Relaxed structures: ScZn on amorphous HfO2

The learned potential PET-MAD made the oxide and the electrode by melting and quenching. DFT then relaxed the atoms toward forces of 0.1 eV/Å.

A periodic stack of oxide and electrode (Hf42O84Sc30Zn30), relaxed in r2SCAN:
186
Lattice="10.5 0 0 0 10.5 0 0 0 24.8109" pbc="T T T"
O 9.68 0.315 0.018
O 6.795 1.036 0.008
O 3.613 4.022 0.097
Hf 2.838 2.1 0.169
O 1.454 6.249 0.258
Hf 6.358 3.065 0.628
O 8.336 3.606 0.624
Hf 5.288 0.023 0.931
Hf 5.771 7.146 0.976
O 4.133 8.841 1.008
O 3.896 6.387 1.149
O 1.511 8.728 1.093
O 6.82 9.115 1.101
O 9.76 5.601 1.157
O 9.531 8.415 1.344
O 4.67 2.01 1.487
O 2.307 0.659 1.636
Hf 10.362 3.765 1.654
Hf 0.118 10.19 1.718
O 1.945 3.23 1.842
O 7.451 6.287 1.843
Hf 0.437 7.025 2.032
O 5.524 4.383 2.184
Hf 3.526 4.658 2.19
O 10.345 1.772 2.396
O 7.02 2.326 2.606
O 8.722 10.306 2.706
Hf 7.925 8.338 2.809
O 5.151 10.422 2.896
Hf 3.108 9.436 2.956
O 0.809 5.117 3.126
O 5.844 7.74 3.063
O 2.058 7.652 3.234
Hf 7.188 4.744 3.345
Hf 1.899 1.795 3.447
O 9.034 3.79 3.604
O 9.489 7.247 3.648
O 1.138 10.179 3.641
Hf 8.646 1.565 3.674
Hf 5.237 1.868 3.702
O 3.546 3.133 3.771
O 3.554 5.676 3.905
O 3.395 0.693 4.248
O 5.982 3.806 4.694
O 7.272 6.191 4.66
O 3.841 8.664 4.831
O 7.622 8.78 4.772
O 6.892 1.278 4.938
O 0.815 2.636 4.853
Hf 0.25 4.465 5.002
Hf 2.573 7.045 5.081
O 9.421 0.475 5.2
Hf 5.782 7.727 5.157
Hf 4.028 4.3 5.559
O 0.65 7.737 5.579
Hf 8.841 7.186 5.701
O 1.949 5.213 5.936
Hf 0.399 9.714 5.868
O 4.546 2.199 6.077
O 4.524 6.303 6.064
Hf 4.176 0.186 6.267
O 9.491 5.363 6.338
O 5.819 9.451 6.421
O 2.186 10.302 6.428
Hf 7.74 10.476 6.351
Sc 6.66 2.9 6.538
O 9.139 8.896 6.829
O 6.938 7.191 6.956
Sc 5.626 5.72 7.849
Sc 2.105 5.41 8.144
Sc 4.172 2.691 8.228
Zn 9.164 1.694 8.266
Sc 9.198 4.608 8.343
Zn 1.088 2.816 8.535
Sc 6.171 8.682 8.451
Sc 2.064 10.443 8.467
Zn 6.603 1.127 8.664
Sc 9.463 9.201 8.839
Zn 3.76 7.846 9.312
Zn 1.307 8.02 9.292
Zn 6.769 3.657 9.396
Zn 4.531 0.218 9.752
Zn 10.284 6.361 10.178
Zn 0.071 0.858 10.299
Zn 3.501 4.286 10.253
Zn 2.63 1.813 10.509
Zn 7.693 7.647 10.593
Zn 8.718 2.616 10.781
Sc 7.492 0.065 11.048
Sc 5.394 6.046 11.02
Sc 0.84 3.977 11.139
Zn 2.311 6.594 11.103
Zn 5.26 8.83 11.276
Sc 5.343 2.615 11.641
Sc 2.491 9.7 11.599
Sc 8.411 5.156 11.861
Sc 9.968 8.575 11.903
Zn 3.464 4.75 12.712
Sc 0.069 1.287 13.009
Zn 3.805 7.58 13.014
Zn 2.947 1.737 13.065
Sc 6.739 7.668 13.523
Zn 6.195 4.823 13.563
Zn 8.199 10.197 13.649
Zn 10.212 4.059 13.833
Sc 1.216 6.44 13.812
Sc 7.763 2.504 13.926
Sc 5.054 10.288 13.891
Zn 1.134 9.466 14.068
Zn 2.157 3.699 14.541
Zn 9.52 8.179 14.633
Zn 4.691 2.959 14.667
Sc 8.616 5.74 15.205
Sc 4.128 5.848 15.16
Zn 3.006 8.493 15.228
Zn 10.079 0.232 15.73
Zn 0.25 2.547 15.706
Sc 2.554 0.818 15.8
Zn 5.947 1.234 16.023
Sc 7.727 9.452 16.216
Sc 6.405 4.568 16.716
Sc 0.628 4.981 16.753
Sc 0.453 8.201 16.98
Sc 4.992 8.758 16.997
Sc 8.425 2.278 17.181
Sc 3.378 3.57 17.257
Zn 2.783 6.784 17.279
O 2.674 1.328 17.821
O 7.027 8.53 17.98
O 6.731 3.033 18.088
Hf 8.296 6.782 18.257
Hf 0.845 2.187 18.451
O 1.5 4.123 18.685
O 6.627 5.665 18.681
O 4.94 9.997 18.685
O 10.023 8.024 18.896
O 9.443 2.113 19.047
O 4.159 3.06 19.271
Hf 3.795 0.921 19.492
Hf 0.801 6.314 19.517
Hf 5.966 4.104 19.642
O 9.326 5.667 19.765
Hf 6.578 9.401 19.767
O 8.512 10.225 19.919
O 2.811 6.062 20.147
O 1.957 1.934 20.315
O 2.795 9.696 20.314
O 7.764 7.873 20.543
Hf 2.726 3.989 20.645
O 6.366 0.875 20.673
Hf 8.365 1.595 20.711
O 7.503 3.481 20.754
Hf 9.699 8.876 20.878
O 0.961 7.784 21
O 5.205 8.183 20.965
Hf 3.137 7.786 21.169
O 4.722 4.639 21.273
O 0.823 4.87 21.306
Hf 9.043 4.73 21.468
O 4.039 1.139 21.589
O 0.162 0.134 21.753
O 9.7 2.833 21.839
Hf 2.27 0.204 22.017
O 7.431 5.678 22.395
Hf 6.728 7.598 22.375
O 2.72 3.649 22.648
O 8.192 0.936 22.703
Hf 5.767 1.066 22.731
O 8.806 8.644 22.682
O 2.821 6.284 22.907
O 2.723 8.929 22.911
O 6.295 9.581 23.145
Hf 10.155 1.564 23.306
Hf 4.626 4.87 23.285
O 9.775 5.422 23.273
O 5.714 2.985 23.414
Hf 1.266 4.962 23.377
O 5.027 7.035 23.639
O 1.601 1.139 23.678
O 4.17 0.756 24.124
Hf 8.045 9.656 24.257
O 7.479 7.466 24.354
O 0.505 3.272 24.499
Hf 8.228 5.603 24.615
Hf 2.864 7.662 24.596
O 6.208 5.076 24.707

A periodic stack of oxide and electrode (Hf42O84Sc30Zn30), relaxed in r2SCAN:
186
Lattice="10.5 0 0 0 10.5 0 0 0 25.4862" pbc="T T T"
Hf 0.895 3.902 0.111
O 2.966 4.159 0.059
O 4.788 9.082 0.058
O 5.427 3.458 0.213
O 0.808 8.961 0.184
O 6.727 5.514 0.399
O 9.479 0.355 0.535
O 9.377 7.147 0.569
O 7.415 8.934 0.565
Hf 1.152 0.41 0.731
Hf 4.582 5.382 0.727
O 3.081 7.161 0.721
Hf 7.691 3.742 0.866
Hf 3.753 2.458 1.147
Hf 0.989 7.026 1.058
O 5.5 0.944 1.222
Hf 7.498 7.13 1.328
O 1.68 2.544 1.66
O 9.608 3.104 1.726
O 0.835 5.149 1.891
Hf 4.13 8.674 2.004
O 2.535 9.865 2.018
O 5.44 6.956 2.138
Hf 9.125 1.169 2.426
O 4.105 4.268 2.376
O 7.345 2.377 2.5
O 0.383 0.278 2.717
O 7.276 4.972 2.778
O 0.322 7.878 2.854
O 4.014 1.839 3.067
O 7.831 10.402 3.234
Hf 5.863 1.087 3.259
Hf 0.613 3.579 3.331
O 7.971 7.489 3.318
O 5.16 9.625 3.381
O 3.055 7.831 3.652
Hf 1.438 9.422 3.845
Hf 6.164 6.241 4.124
O 9.515 2.28 4.168
Hf 7.923 3.635 4.246
O 9.68 4.844 4.195
Hf 9.815 6.819 4.243
Hf 3.704 3.488 4.309
O 1.876 2.417 4.405
O 1.988 4.883 4.382
O 5.84 2.889 4.548
O 4.473 5.472 4.843
Hf 7.611 9.214 4.832
O 2.973 10.265 4.948
O 6.202 0.336 5.238
Hf 2.734 6.577 5.152
O 6.039 7.996 5.207
O 0.941 7.618 5.309
O 7.301 5.289 5.422
O 0.471 10.332 5.483
O 8.92 7.872 5.618
Hf 4.578 9.424 5.706
Hf 1.955 1.238 6.112
O 3.803 2.312 6.094
O 7.749 2.842 6.188
O 3.622 7.822 6.535
O 8.397 10.13 6.503
Hf 5.76 1.984 6.566
Hf 9.144 1.539 6.848
O 0.478 2.406 6.775
Sc 10.239 8.867 6.863
O 5.15 0.031 7.399
Sc 7.404 4.611 7.418
Sc 7.033 10.124 8.294
Sc 3.161 7.859 8.523
Sc 0.593 3.146 8.625
Zn 9.635 5.44 8.708
Zn 1.492 10.158 8.687
Zn 8.211 7.411 8.768
Sc 3.979 0.599 9.129
Zn 5.701 3.055 9.169
Zn 9.685 0.095 9.466
Zn 4.614 5.279 9.451
Zn 2.014 5.483 9.632
Zn 5.843 7.491 9.56
Sc 8.329 2.414 9.793
Zn 3.084 3.111 9.813
Sc 0.263 7.677 10.063
Sc 7.351 5.306 10.616
Zn 6.162 1.058 10.916
Zn 10.373 4.774 10.983
Sc 7.836 9.045 10.979
Zn 2.346 9.392 10.963
Zn 4.945 9.256 11.086
Sc 0.939 1.493 11.323
Sc 3.689 6.756 11.597
Zn 3.563 1.109 11.911
Sc 4.836 3.6 11.933
Zn 2.033 4.119 12.082
Zn 8.747 0.799 12.242
Zn 9.016 6.631 12.413
Zn 6.31 7.265 12.356
Zn 10.399 9.196 12.407
Zn 7.334 2.855 12.477
Sc 9.921 3.609 13.391
Sc 5.502 0.124 13.526
Sc 1.02 6.446 13.494
Sc 2.434 9.512 13.733
Zn 0.146 0.717 14.013
Zn 3.496 5.192 14.017
Sc 6.964 5.196 14.075
Sc 8.15 8.577 14.177
Sc 2.592 2.329 14.364
Zn 5.404 2.865 14.605
Sc 8.02 1.492 14.897
Sc 5.036 7.612 14.865
Zn 0.171 8.545 15.258
Zn 1.492 4.537 15.855
Sc 9.489 5.761 15.92
Zn 3.814 9.697 16.025
Zn 6.484 9.968 15.974
Zn 9.964 2.95 16.234
Zn 7.283 3.741 16.517
Sc 4.356 4.644 16.547
Sc 2.209 7.209 16.452
Sc 0.702 0.368 16.702
Zn 6.708 6.338 16.833
Sc 4.931 1.496 17.005
Sc 8.628 8.598 17.242
Sc 8.049 1.141 17.848
Sc 5.636 8.684 18.275
O 1.657 6.929 18.439
O 1.475 0.092 18.51
O 3.812 4.798 18.563
Hf 1.727 4.858 18.773
O 4.129 1.62 18.898
O 9.365 7.924 18.985
Hf 0.827 8.706 19.169
O 1.506 2.864 19.538
Hf 5.373 5.483 19.622
O 10.295 4.79 19.75
O 4.781 7.578 19.815
Hf 2.442 1.145 19.891
O 7.879 1.133 19.872
O 6.167 3.526 19.979
Hf 5.808 1.478 20.131
Hf 8.286 9.625 20.183
O 5.984 9.83 20.208
Hf 9.318 6.462 20.388
O 7.335 5.63 20.609
O 2.384 9.332 20.551
O 10.256 9.792 20.761
O 2.236 4.89 20.929
O 0.494 7.394 20.916
Hf 4.335 9.06 21.149
O 4.105 0.722 21.311
O 7.894 7.914 21.333
Hf 0.68 3.555 21.425
Hf 7.763 3.696 21.351
O 4.84 5.649 21.588
O 1.711 1.708 21.82
O 6.692 2.114 22.039
O 9.413 2.568 22.129
O 9.432 5.166 22.107
Hf 0.945 8.894 22.261
Hf 6.591 6.681 22.396
Hf 3.084 5.166 22.705
O 5.218 8.231 22.773
O 2.427 7.141 22.867
O 3.989 3.188 23.029
O 6.916 4.538 22.974
O 2.868 9.642 23.149
Hf 3.158 1.235 23.188
O 1.36 4.098 23.243
O 10.185 7.827 23.438
O 10.472 10.322 23.513
Hf 5.857 2.922 23.689
Hf 9.295 1.445 23.841
O 5.138 0.961 23.865
Hf 9.502 5.959 23.943
O 7.937 10.305 23.894
O 7.77 7.029 23.97
O 4.494 6.071 24.221
Hf 3.687 7.95 24.199
O 0.418 2.052 24.847
Hf 9.28 9.018 24.829
O 7.534 2.179 24.919
O 0.835 5.909 24.908
O 9.209 4.326 25.08
O 2.855 1.145 25.248
Hf 6.282 10.468 25.159

A periodic stack of oxide and electrode (Hf42O84Sc30Zn30), relaxed in r2SCAN:
186
Lattice="10.5 0 0 0 10.5 0 0 0 25.5746" pbc="T T T"
Hf 5.921 1.531 0.022
Hf 0.831 1.808 0.055
Hf 8.577 4.755 0.072
Hf 8.731 9.46 0.283
Hf 5.75 6.777 0.39
O 2.242 0.461 0.499
O 4.774 0.024 0.845
O 10.117 8.043 0.832
O 7.18 8.446 1.103
O 1.768 5.539 1.205
O 7.395 0.681 1.261
O 2.34 3.018 1.281
O 2.073 8.287 1.264
O 7.193 5.448 1.504
O 4.991 2.477 1.623
O 9.77 5.004 1.685
O 4.478 5.286 1.74
O 4.724 8.074 1.746
O 10.401 2.361 1.787
O 9.674 10.237 2.016
Hf 3.266 1.197 2.153
Hf 3.163 6.818 2.319
Hf 0.965 4.063 2.504
Hf 6.108 9.591 2.468
Hf 0.479 8.782 2.639
Hf 8.724 1.447 2.682
O 7.646 3.21 2.84
Hf 5.719 3.967 2.821
O 1.863 10.284 3.023
Hf 8.477 5.326 3.278
O 4.553 0.148 3.414
O 1.374 7.149 3.474
O 7.499 0.226 3.795
O 2.187 2.187 3.763
O 2.424 4.877 3.757
O 9.086 7.138 3.782
O 10.057 4.181 4.072
O 6.533 5.498 4.065
O 6.009 8.543 4.208
O 4.73 3.28 4.329
O 3.794 7.309 4.281
O 9.771 1.445 4.62
O 0.054 9.322 4.647
Hf 1.243 0.496 4.807
Hf 2.145 6.414 5.212
Hf 2.967 3.439 5.254
Hf 4.68 9.86 5.327
Hf 5.561 6.764 5.355
Hf 8.094 0.644 5.682
Hf 9.377 7.753 5.656
Hf 10.076 3.343 5.945
O 2.848 10.434 5.863
O 5.993 0.69 5.986
O 8.033 2.662 6.074
O 1.323 4.689 6.108
O 3.869 5.529 6.085
O 1.342 2.146 6.199
O 7.432 7.049 6.328
O 0.743 7.291 6.377
O 8.578 9.404 6.522
O 5.128 8.365 6.649
O 3.978 2.793 6.947
Hf 6.154 2.503 7.123
O 6.138 4.535 7.082
Sc 7.819 5.468 7.665
Sc 6.895 8.817 7.665
Sc 0.476 5.752 7.76
Sc 2.527 1.665 7.976
Sc 4.277 4.699 8.034
Zn 9.611 3.442 8.807
Zn 7.726 0.924 8.908
Zn 5.078 0.058 9.488
Zn 2.715 9.354 9.483
Sc 10.181 9.55 9.516
Zn 1.689 3.827 9.686
Zn 2.576 6.418 9.676
Zn 8.076 7.381 9.696
Zn 5.748 2.554 9.801
Zn 0.331 1.684 10.083
Sc 5.222 7.306 10.101
Zn 6.776 4.91 10.604
Sc 9.793 5.492 10.705
Sc 2.838 1.133 11.116
Sc 8.333 2.397 11.171
Sc 4.027 4.253 11.233
Sc 7.247 9.652 11.222
Zn 1.725 5.499 11.84
Zn 9.622 8.113 11.782
Zn 4.461 9.473 11.768
Sc 1.949 8.132 11.925
Zn 5.545 1.486 12.005
Zn 7.612 6.659 12.287
Sc 0.785 3.097 12.697
Sc 10.407 0.073 12.755
Zn 8.606 4.305 13.052
Sc 5.076 7.237 13.275
Zn 7.64 1.048 13.465
Sc 5.985 3.921 13.636
Zn 2.69 10.185 13.609
Zn 3.596 2.333 13.671
Sc 10.339 6.185 13.832
Sc 8.202 8.759 14.201
Sc 2.928 5.165 14.251
Sc 5.309 10.355 14.365
Zn 0.96 8.625 14.772
Zn 7.761 6.228 15.026
Sc 9.078 2.557 15.189
Zn 1.138 3.576 15.636
Zn 6.289 2.027 15.745
Zn 5.206 6.067 15.692
Zn 10.246 10.468 15.906
Sc 2.296 1.026 15.964
Zn 7.764 0.062 16.249
Zn 1.213 6.255 16.174
Zn 6.992 4.404 16.363
Sc 3.318 8.151 16.386
Sc 4.201 3.658 16.67
Zn 9.52 4.912 16.699
Sc 9.627 7.893 16.903
Zn 4.841 0.28 16.992
Sc 6.427 8.123 17.041
Sc 0.064 1.811 17.953
Sc 7.709 2.415 18.225
Sc 1.512 4.56 18.219
O 2.905 8.244 18.4
O 3.527 3.882 18.619
Hf 1.284 9.535 18.628
Hf 3.192 1.709 18.925
O 9.935 8.414 18.892
O 6.188 8.164 19.136
O 5.009 0.668 19.285
O 7.727 0.723 19.342
O 1.388 2.675 19.345
Hf 4.359 9.206 19.365
O 9.401 2.87 19.583
O 0.007 0.384 19.669
O 6.744 3.244 19.81
O 8.303 5.789 19.847
O 1.592 5.574 19.975
O 2.635 10.38 19.963
Hf 10.438 6.85 20.276
O 4.84 5.87 20.4
Hf 8.795 9.905 20.451
Hf 3.376 4.525 20.584
Hf 6.56 6.741 20.563
Hf 6.218 1.439 20.727
Hf 8.311 4.028 20.845
Hf 0.439 1.959 21.016
O 1.146 8.297 21.045
O 8.848 7.98 21.234
O 4.21 8.834 21.449
O 6.968 10.152 21.449
O 1.784 3.557 21.852
O 9.392 0.637 21.975
O 10.008 5.73 21.998
O 4.887 0.98 22.135
O 7.16 5.25 22.107
O 9.709 3.109 22.233
Hf 2.381 9.416 22.181
O 1.739 0.868 22.263
O 7.161 2.634 22.302
O 4.377 3.995 22.326
O 6.559 7.705 22.354
Hf 3.37 2.183 22.743
Hf 5.645 9.514 22.912
Hf 8.463 6.981 23.056
Hf 0.536 4.405 23.317
Hf 8.599 1.694 23.534
Hf 6.032 4.187 23.472
O 3.733 10.145 23.728
O 1.897 8.421 24.046
O 6.956 0.426 24.146
O 8.787 8.557 24.09
O 2.023 5.506 24.157
O 1.957 2.936 24.323
O 4.671 2.618 24.405
O 9.942 5.922 24.534
O 7.334 5.952 24.55
O 5.261 8.29 24.637
O 9.878 3.295 24.71
O 4.949 5.247 24.785
O 9.76 0.669 24.925
O 7.285 3.152 24.96
Hf 1.138 7.057 25.321
Hf 3.203 4.546 25.529
Hf 3.525 9.083 25.451
